Relaxed structures: HfTeF2

In HfTeF2, one Hf atom in 8 was replaced by V, Zr or Bi. All runs used one cell of 32 atoms, in which the atoms and the lattice relaxed.

HfTeF2 (P4/mmm), relaxed in PBEsol (GPAW):
{"group": "P4/mmm", "cell": {"a": 4.133, "c": 5.474}, "sites": [["F", "2e", 0, 0.5, 0.5], ["Hf", "1d", 0.5, 0.5, 0.5], ["Te", "1c", 0.5, 0.5, 0]]}

V substituting for Hf in HfTeF2 (P4/mmm), 1 in 8, spin-polarized, relaxed in PBEsol (GPAW):
{"group": "I4/mmm", "cell": {"a": 11.586, "c": 10.964}, "sites": [["F", "8h", 0.1235, 0.1235, 0], ["F", "8h", 0.1266, 0.1266, 0.5], ["F", "16l", 0.1247, 0.3751, 0.5], ["Hf", "2b", 0, 0, 0.5], ["Hf", "4c", 0, 0.5, 0], ["Hf", "8h", 0.2457, 0.2457, 0], ["Te", "4d", 0, 0.5, 0.25], ["Te", "4e", 0, 0, 0.2466], ["Te", "8f", 0.25, 0.25, 0.25], ["V", "2a", 0, 0, 0]]}

Zr substituting for Hf in HfTeF2 (P4/mmm), 1 in 8, relaxed in PBEsol (GPAW):
{"group": "I4/mmm", "cell": {"a": 11.692, "c": 10.962}, "sites": [["F", "8h", 0.1248, 0.1248, 0.5], ["F", "8h", 0.1258, 0.1258, 0], ["F", "16l", 0.1247, 0.3748, 0.5], ["Hf", "2b", 0, 0, 0.5], ["Hf", "4c", 0, 0.5, 0], ["Hf", "8h", 0.25, 0.25, 0.5], ["Te", "4d", 0, 0.5, 0.25], ["Te", "4e", 0, 0, 0.25], ["Te", "8f", 0.25, 0.25, 0.25], ["Zr", "2a", 0, 0, 0]]}

Bi substituting for Hf in HfTeF2 (P4/mmm), 1 in 8, relaxed in PBEsol (GPAW):
{"group": "I4/mmm", "cell": {"a": 11.823, "c": 11.111}, "sites": [["Bi", "2a", 0, 0, 0], ["F", "8h", 0.1235, 0.1235, 0.5], ["F", "8h", 0.1361, 0.1361, 0], ["F", "16l", 0.1214, 0.3726, 0.5], ["Hf", "2b", 0, 0, 0.5], ["Hf", "4c", 0, 0.5, 0], ["Hf", "8h", 0.2457, 0.2457, 0.5], ["Te", "4d", 0, 0.5, 0.25], ["Te", "4e", 0, 0, 0.2596], ["Te", "8f", 0.25, 0.25, 0.25]]}
